Relaxed structures: amorphous Sn55Zn19Si18Al8 oxide

A learned potential made each cell by melting and quenching, and DFT then relaxed it at 0 K.

A cell of the glass, with its volume free (Al2O64Si7Sn20Zn7), relaxed in r2SCAN+rVV10:
100
Lattice="10.686 0 0 0 10.686 0 0 0 10.686" pbc="T T T"
Sn 2.993 0.607 0.02
O 8.174 4.177 0.018
Al 1.931 4.425 0.037
O 7.128 7.087 0.031
Sn 2.894 7.97 0.337
Zn 7.96 2.174 0.828
O 9.989 6.344 0.899
O 3.699 2.208 0.971
Sn 6.735 5.285 0.993
Sn 7.409 8.982 0.98
Si 0.165 1.953 1.201
O 2.549 5.603 1.18
O 1.087 8.572 1.173
O 1.199 0.699 1.293
O 1.125 3.27 1.307
O 3.671 9.871 1.25
O 8.039 0.26 1.647
O 6.574 3.299 1.802
O 8.978 8.39 2.06
Si 9.393 6.861 2.341
O 9.718 2.044 2.41
O 5.421 5.791 2.395
O 3.46 7.712 2.354
Sn 4.879 2.608 2.477
O 7.996 5.992 2.625
Zn 0.938 9.824 2.616
O 6.279 8.521 2.665
Si 8.878 0.701 2.954
Sn 3.401 5.85 2.994
Zn 1.828 3.092 3.094
Sn 4.398 9.342 3.053
O 5.251 0.605 3.156
O 3.58 3.863 3.292
O 10.417 6.817 3.536
O 10.02 10.458 3.601
Sn 6.488 6.715 3.91
O 2.599 9.958 3.932
O 7.724 1.127 4.048
O 0.974 4.312 4.318
Si 6.16 1.078 4.481
O 1.897 1.699 4.498
O 5.497 2.577 4.581
O 2.427 6.71 4.681
O 4.755 5.874 4.777
O 4.93 8.447 4.861
O 7.043 4.726 5.094
Sn 0.566 6.035 5.124
Si 2.215 0.268 5.173
O 9.581 2.199 5.492
Zn 0.682 2.867 5.517
O 7.442 7.473 5.495
Zn 9.8 0.254 5.552
O 5.895 0.171 5.736
Sn 5.259 4.28 5.971
O 0.91 10.364 5.974
Sn 8.339 3.55 6.123
O 9.555 5.136 6.055
Sn 3.801 7.315 6.199
O 10.601 7.411 6.421
O 8.573 9.782 6.354
O 3.167 0.319 6.533
Sn 6.627 9.175 6.477
O 3.558 3.466 6.77
O 6.466 3.068 7.126
Sn 8.755 6.729 7.058
O 1.801 5.662 7.177
O 2.338 8.223 7.237
O 1.17 3.18 7.334
O 4.664 5.785 7.338
O 5.173 8.271 7.507
Zn 3.705 1.765 7.723
Si 2.396 4.247 7.739
Sn 1.699 10.113 7.904
O 10.207 0.676 7.986
O 7.333 5.57 8.002
Al 0.985 7.164 7.958
O 8.911 3.281 8.115
O 7.715 8.145 8.068
O 6.982 10.641 8.222
Sn 8.922 9.873 8.352
O 0.149 8.914 8.522
Sn 10.683 2.416 8.797
O 9.951 6.592 8.767
Sn 5.823 6.776 8.902
O 1.909 1.319 9.023
Sn 7.086 3.705 8.979
O 4.565 0.886 9.183
O 2.921 4.141 9.253
Si 6.117 0.492 9.489
O 0.477 4.136 9.729
O 1.539 7.021 9.73
O 2.581 9.609 9.661
O 6.858 1.903 9.907
O 5.712 4.846 9.938
Zn 9.634 5.169 10.026
O 4.523 7.341 10.225
O 8.981 9.304 10.294
Sn 10.514 7.965 10.434
O 9.886 1.857 10.587
O 6.122 10.085 10.658

A cell of the glass, with its volume free (Al4O65Si6Sn20Zn7), relaxed in r2SCAN+rVV10:
102
Lattice="10.9027 0 0 0 10.9027 0 0 0 10.9027" pbc="T T T"
O 7.669 5.622 0.049
O 6.773 8.772 0.109
Zn 3.575 4.853 0.254
Sn 8.477 7.525 0.325
Si 3.347 8.096 0.326
O 9.961 9.237 0.515
O 1.329 5.172 0.58
O 6.254 0.917 0.732
O 1.92 8.727 0.736
O 3.059 3.04 0.97
O 10.701 0.785 1.145
Sn 4.291 1.292 1.06
Sn 7.048 4.088 1.216
Sn 1.161 2.252 1.364
O 5.219 4.62 1.395
Al 7.76 0.794 1.596
O 10.102 6.783 1.598
O 2.43 0.729 1.732
O 4.274 7.743 1.684
Sn 0.436 8.446 2.002
Sn 6.007 9.037 2.018
O 10.66 3.494 2.139
O 7.617 7.648 2.118
O 4.463 10.397 2.187
O 8.001 2.406 2.269
Sn 0.783 5.266 2.573
Zn 3.994 3.935 2.7
O 7.469 10.384 2.699
O 7.998 4.913 2.763
O 4.932 2.163 2.857
O 1.722 7.003 2.886
Al 2.832 10.473 3.137
O 1 10.053 3.216
O 2.1 3.984 3.406
Sn 8.785 6.74 3.407
Sn 9.156 3.454 3.62
Sn 3.876 7.29 3.68
O 9.992 8.378 3.679
O 5.705 8.211 3.783
O 10.161 5.348 4.025
O 4.234 5.389 3.998
O 3.072 9.042 4.252
O 3.24 0.789 4.41
Si 4.636 1.662 4.383
Zn 7.519 10.401 4.608
O 10.356 2.457 4.83
Sn 0.03 9.657 4.964
O 5.911 0.87 5.06
O 7.752 6.643 5.143
O 4.356 2.936 5.31
O 8.007 3.713 5.337
Sn 2.997 4.431 5.349
O 9.262 10.694 5.423
O 1.812 5.948 5.688
Zn 6.222 7.78 5.674
O 4.357 7.303 5.821
O 1.712 2.987 6.037
O 1 8.333 6.108
Si 0.109 3.056 6.192
O 6.8 9.526 6.18
Zn 2.408 1.048 6.282
Sn 8.716 5.354 6.332
Sn 2.97 8.644 6.309
O 0.748 0.02 6.392
O 10.542 4.562 6.633
Sn 5.668 0.019 6.95
Zn 7.365 2.799 6.9
O 3.751 10.377 6.888
O 9.735 6.957 6.964
O 3.94 4.678 7.179
Sn 9.782 0.286 7.399
Sn 0.947 6.409 7.406
O 10.559 2.168 7.497
O 5.708 2.015 7.66
O 8.033 1.227 7.931
O 7.749 4.593 7.9
O 2.696 7.458 7.925
O 9.227 9.404 7.963
O 2.715 1.727 8.129
Si 9.669 7.924 8.321
Sn 4.122 3.033 8.446
Sn 4.179 6.261 8.505
O 5.633 7.576 8.452
O 1.545 4.976 8.803
Zn 1.016 1.709 8.918
O 0.235 7.599 8.893
O 6.121 10.452 8.865
O 8.524 7.304 9.287
O 10.705 0.223 9.394
O 4.699 4.586 9.554
Al 8.301 4.686 9.568
Al 5.7 8.897 9.596
Sn 6.801 1.308 9.669
O 9.999 4.827 9.813
O 4.745 1.846 10.033
Si 0.643 4.571 10.104
O 7.517 3.165 10.294
O 0.801 2.926 10.37
O 3.409 6.673 10.425
O 4.177 9.192 10.392
O 8.478 0.441 10.864
Si 10.044 10.827 10.855

A cell of the glass, with its volume free (Al2O64Si7Sn20Zn7), relaxed in r2SCAN+rVV10:
100
Lattice="10.7451 0 0 0 10.7451 0 0 0 10.7451" pbc="T T T"
O 8.33 2.17 0.178
Sn 9.266 0.382 0.269
Sn 0.724 7.892 0.528
O 8.632 6.399 0.616
O 7.289 10.414 0.562
O 3.627 4.311 0.837
O 3.507 7.192 0.936
O 6.178 7.192 0.923
Si 4.835 8.148 0.927
O 1.738 9.554 0.923
O 0.997 5.875 1.064
Zn 9.957 5.017 1.205
O 2.446 1.374 1.358
O 5.441 1.736 1.416
Sn 7.138 3.061 1.616
O 10.277 0.597 1.973
Sn 3.782 2.7 2.076
Sn 2.763 5.703 2.106
O 10.216 7.907 2.107
Sn 8.113 7.472 2.208
Sn 6.277 0.001 2.288
O 4.983 9.014 2.306
O 8.676 4.229 2.405
O 5.813 4.317 2.423
Sn 1.479 0.062 2.568
O 7.591 1.506 2.832
O 2.193 3.871 2.883
O 7.575 9.228 2.911
O 6.495 6.92 3.417
O 2.12 7.221 3.355
Zn 9.259 0.981 3.602
Si 5.832 5.435 3.594
O 3.144 10.257 3.582
O 4.203 5.653 3.768
O 0.486 9.57 3.808
O 9.036 6.683 3.931
Zn 3.609 8.399 3.885
O 4.119 2.302 3.982
Sn 0.21 7.462 3.986
Sn 9.072 4.694 4.344
O 5.832 10.502 4.282
O 1.377 1.293 4.353
O 9.994 2.849 4.4
O 0.346 5.264 4.367
Al 6.46 8.714 4.353
Sn 1.201 3.321 4.514
O 6.829 4.774 4.725
Sn 4.129 0.608 4.982
O 4.991 8.146 5.25
O 7.917 8.686 5.332
O 9.43 0.423 5.416
Zn 3.389 5.324 5.509
Sn 0.575 10.452 5.629
O 0.374 8.296 5.846
O 2.421 3.712 6.062
Zn 9.127 2.139 6.227
O 8.694 4.115 6.229
O 2.713 10.373 6.209
O 4.93 1.417 6.609
O 2.869 6.917 6.552
O 4.985 5.318 6.654
Sn 6.941 4.944 6.8
Si 7.759 8.466 6.872
O 6.913 7.039 7.034
Sn 4.8 7.324 7.164
O 0.568 0.795 7.274
O 0.197 5.615 7.297
Sn 1.12 7.359 7.441
O 6.781 9.574 7.52
O 9.223 8.384 7.712
O 6.729 3.071 7.776
Al 2.689 3.567 7.808
Si 2.945 9.977 7.833
Si 5.365 2.09 7.99
O 4.294 9.076 7.952
O 9.419 2.288 8.182
O 1.624 9.103 8.221
Si 0.172 1.677 8.525
O 1.178 2.972 8.525
O 4.222 3.136 8.51
O 7.998 5.278 8.571
O 3.029 0.514 8.787
O 2.537 5.071 8.78
Sn 0.577 4.99 9.135
O 5.235 6.376 9.114
O 8.547 10.554 9.145
O 5.871 1.153 9.186
Si 8.961 8.968 9.205
Sn 8.178 3.389 9.329
Sn 6.328 10.021 9.426
O 0.591 7.012 9.476
O 7.573 8.217 9.654
Zn 4.208 4.881 9.821
O 0.223 0.983 9.986
Sn 7.014 6.271 10.079
O 9.959 4.131 10.217
Zn 2.207 0.342 10.438
O 9.995 9.08 10.452
O 4.849 9.251 10.494
O 6.784 4.214 10.631

A cell of the glass, with its volume free (Al4O65Si6Sn20Zn7), relaxed in r2SCAN+rVV10:
102
Lattice="10.7779 0 0 0 10.7779 0 0 0 10.7779" pbc="T T T"
O 7.833 1.849 0.029
Sn 0.59 2.731 0.031
O 2.444 1.725 0.181
Sn 7.45 8.696 0.347
Zn 5.259 5.158 0.407
Si 1.819 5.92 0.527
O 5.612 9.744 0.526
O 8.714 6.948 0.677
O 2.92 9.394 0.692
O 4.126 3.574 0.821
O 0.535 6.916 0.8
Sn 8.702 5.021 1.112
O 4.644 6.714 1.508
Si 7.917 1.822 1.65
O 0.873 10.374 1.794
O 0.707 2.626 2.049
O 9.101 0.873 2.114
O 2.112 5.436 2.076
Zn 2.65 3.434 2.204
O 6.524 1.422 2.349
O 8.247 3.36 2.299
O 7.26 9.15 2.357
Sn 5.631 10.492 2.43
Sn 2.551 9.744 2.726
O 3.809 0.604 2.81
O 9.936 5.1 2.791
Sn 0.624 6.538 3.102
Sn 10.756 0.927 3.162
O 2.246 7.811 3.223
O 4.491 9.017 3.219
Sn 4.265 7.01 3.436
O 10.015 7.853 3.61
Zn 7.777 7.908 3.729
Al 9.29 3.693 3.796
O 2.752 2.941 4.021
O 6.342 6.654 3.977
O 1.63 0.15 4.177
O 4.285 5.166 4.326
O 10.137 2.335 4.552
O 9.809 10.544 4.656
O 1.43 5.726 4.832
Sn 3.216 1.15 4.893
O 5.143 1.192 5.134
O 8.385 4.247 5.141
Al 9.867 8.851 5.067
Sn 2.874 4.283 5.5
O 4.202 7.387 5.498
O 8.288 8.276 5.574
Sn 5.72 6.012 5.784
O 7.537 1.226 5.884
O 0.5 8.54 6.098
O 9.893 6.082 6.174
O 3.102 10.18 6.244
Si 6.098 0.686 6.341
Sn 9.434 0.976 6.322
O 6.115 9.777 6.275
O 2.709 2.414 6.46
Si 8.729 5.029 6.497
Sn 0.941 6.663 6.642
O 4.656 4.415 6.721
O 0.618 0.761 6.868
O 7.258 5.565 6.953
Sn 4.389 8.793 6.959
O 2.077 5.081 7.24
O 5.922 7.505 7.42
Sn 7.65 8.8 7.424
Sn 1.445 9.736 7.445
O 9.277 9.986 7.427
O 2.565 7.833 7.553
O 5.498 0.868 7.817
Al 1.776 1.8 7.818
O 9.169 4.289 7.891
O 8.93 1.666 8.233
Si 4.944 3.912 8.276
O 6.4 3.309 8.356
Zn 0.217 4.616 8.644
Zn 3.079 6.109 8.573
O 2.302 0.339 8.735
O 0.396 6.512 8.679
O 8.486 7.449 8.725
O 0.841 2.858 8.774
Zn 6.855 6.235 8.897
O 3.764 3.007 8.971
O 4.414 9.302 8.99
O 4.86 5.345 9.103
O 7.124 9.887 9.219
Sn 8.112 3.135 9.276
O 0.73 9.131 9.311
Zn 9.094 0.105 9.405
Al 5.518 10.751 9.35
Sn 10.142 7.699 9.951
O 10.66 0.918 10.395
O 2.886 6.761 10.381
O 6.155 7.35 10.36
O 4.989 1.223 10.459
Si 3.902 2.362 10.51
O 9.705 3.94 10.514
O 1.524 4.567 10.503
O 7.171 4.708 10.587
Sn 1.5 10.564 10.58
O 9.275 9.359 10.722
Sn 4.35 8.171 10.754

A cell of the glass, with its volume free (Al2O64Si7Sn20Zn7), relaxed in r2SCAN+rVV10:
100
Lattice="10.7006 0 0 0 10.7006 0 0 0 10.7006" pbc="T T T"
O 7.465 7.239 0.099
O 4.127 1.765 0.384
Si 2.008 9.286 0.592
O 9.744 2.366 0.872
Sn 8.585 0.625 0.981
Sn 4.485 10.561 1.05
O 6.744 4.886 1.062
Sn 1.071 6.466 1.058
O 9.985 7.391 1.087
O 2.356 0.041 1.227
O 6.983 1.953 1.261
O 4.043 4.54 1.291
O 0.115 4.69 1.314
O 10.268 10.296 1.364
Al 3.31 2.965 1.639
O 1.816 8.278 1.847
Sn 6.658 6.681 1.931
O 7.886 9.796 2.263
Zn 0.912 0.595 2.45
O 1.691 2.483 2.41
O 5.271 7.96 2.426
Sn 6.57 3.448 2.606
Sn 9.616 8.727 2.577
Sn 10.409 3.2 2.651
O 2.129 5.965 2.738
O 4.678 2.719 2.858
O 8.546 4.174 2.898
O 4.853 10.577 2.926
Zn 3.464 7.518 3.052
O 8.097 7.198 3.199
O 9.769 1.453 3.336
Zn 6.341 9.451 3.415
O 6.055 5.267 3.479
O 10.513 7.303 3.804
O 0.189 9.896 3.851
Zn 4.934 1.354 4.204
O 0.083 4.463 4.228
Sn 9.116 5.692 4.234
O 6.838 2.212 4.377
Sn 1.995 5.12 4.517
O 2.972 8.727 4.56
O 3.775 6.091 4.669
Al 9.946 0.497 4.839
Si 5.272 5.558 4.89
O 2.64 3.332 4.957
Sn 1.096 8.369 4.963
O 8.607 10.103 5.243
O 6.007 9.966 5.301
O 3.55 0.891 5.497
O 0.776 1.425 5.478
O 8.125 4.317 5.478
O 6.153 6.745 5.559
Si 2.35 1.938 5.701
Si 7.668 2.77 5.66
O 5.203 4.173 5.692
O 9.081 1.93 5.95
O 1.22 6.43 5.89
O 8.867 6.636 5.991
Zn 4.097 9.557 5.951
Si 7.35 9.875 6.231
O 0.631 9.596 6.377
Si 7.386 6.966 6.591
O 6.947 2.846 7.137
O 7.42 8.478 7.05
Sn 10.668 2.3 7.223
O 10.494 4.356 7.242
O 2.088 2.38 7.28
Zn 8.547 4.573 7.436
O 7.361 0.172 7.523
Sn 5.099 3.607 7.546
O 4.635 8.882 7.63
O 7.104 5.915 7.821
Sn 0.592 6.259 7.837
O 9.963 0.363 8.026
O 3.544 4.711 8.146
O 2.025 7.735 8.05
O 10.046 7.799 8.345
Sn 0.708 9.441 8.316
O 4.554 1.876 8.459
Si 8.456 0.286 8.704
O 2.217 10.694 8.807
Sn 3.802 7.88 9.019
Sn 2.582 1.842 9.218
O 0.364 2.36 9.167
O 8.613 4.483 9.433
O 8.012 1.624 9.55
O 5.812 3.854 9.5
O 0.51 5.544 9.684
O 5.072 6.445 9.721
Sn 6.953 5.562 9.837
Sn 6.019 1.858 10.043
O 8.623 9.946 9.952
Sn 3.672 4.945 10.146
Zn 9.182 8.053 10.119
O 0.867 8.935 10.239
Sn 10.31 3.825 10.261
O 2.33 3.365 10.472
O 2.652 6.624 10.497
O 5.995 10.609 10.488
O 3.572 9.053 10.68

A cell of the glass, with its volume free (Al4O64Si6Sn20Zn6), relaxed in r2SCAN+rVV10:
100
Lattice="10.8157 0 0 0 10.8157 0 0 0 10.8157" pbc="T T T"
Si 0.762 3.656 0.022
O 6.006 7.228 0.4
Sn 8.17 0.164 0.543
Sn 5.228 8.981 0.452
O 4.486 4.95 0.566
O 9.904 1.219 0.744
O 2.923 7.74 0.788
Zn 8.876 3.025 0.87
O 1.954 0.543 1.094
Sn 2.713 5.853 1.44
O 10.688 8.166 1.41
O 0.949 3.239 1.562
Sn 1.752 9.382 1.654
O 7.371 3.948 1.764
O 4.866 10.253 1.826
O 8.556 6.954 1.909
O 8.405 9.51 1.866
O 7.194 1.005 2.263
Sn 0.589 1.395 2.328
Sn 5.382 4.197 2.254
Si 9.33 8.288 2.381
O 1.177 6.202 2.659
O 0.293 10.266 2.757
O 3.511 4.756 2.934
Sn 8.053 5.428 2.968
O 6.006 6.044 2.995
O 4.822 2.506 3.163
O 9.838 4.691 3.185
O 2.809 8.758 3.207
O 9.848 1.958 3.466
Sn 5.8 10.517 3.499
Si 0.363 5.365 3.757
Sn 7.925 2.044 3.888
O 1.767 1.598 3.956
Sn 3.067 3.04 4.028
O 9.697 8.291 3.999
O 6.039 8.561 3.981
O 7.131 3.978 4.244
Si 6.171 7.024 4.343
O 1.304 4.207 4.433
O 7.785 6.637 4.649
Zn -0.001 9.85 4.561
O 4.144 10.637 4.617
Si 3.137 9.38 4.665
O 6.957 0.568 4.825
O 0.014 6.088 5.231
Zn 10.534 1.929 5.373
O 1.706 9.633 5.438
O 5.44 6.315 5.579
O 8.651 2.587 5.733
O 3.538 8.149 5.694
O 9.911 0.139 5.759
O 3.361 3.771 5.851
Sn 9.292 7.315 5.892
Sn 7.43 4.034 6.313
O 5.898 2.755 6.489
Sn 1.436 4.594 6.455
Al 1.755 8.27 6.645
Zn 6.62 0.94 6.7
O 0.722 2.758 6.738
O 10.773 8.339 6.932
O 8.503 5.636 6.972
O 2.251 6.432 6.977
O 8.271 8.699 6.973
Sn 4.345 6.923 7.129
O 5.454 10.324 7.372
Sn 4.282 3.222 7.643
Sn 9.76 10.242 7.579
O 3.147 1.528 7.879
O 5.189 5.117 7.911
O 7.96 0.288 7.987
O 2.632 8.893 8.003
Al 1.442 1.957 8.12
O 0.266 5.119 8.135
O 2.563 4.141 8.24
Zn 3.731 10.523 8.185
O 0.512 0.449 8.321
O 8.112 3.378 8.255
Sn 6.889 9.366 8.318
O 5.858 7.608 8.379
Sn 9.208 5.092 8.878
Al 1.913 5.688 8.942
O 5.48 2.672 9.18
O 3.55 6.654 9.231
Si 6.984 3.102 9.478
O 1.151 7.182 9.484
O 8.969 6.892 9.595
Al 2.595 8.314 9.707
O 9.395 9.734 9.666
O 1.098 2.487 9.79
Sn 5.477 5.959 9.809
O 7.094 4.7 9.995
O 3.91 9.536 9.974
Sn 10.39 8.091 10.225
Zn 0.673 0.482 10.299
O 6.755 9.946 10.312
O 7.645 2.034 10.501
O 1.231 9.392 10.453
O 10.01 4.168 10.586
O 1.751 4.967 10.675
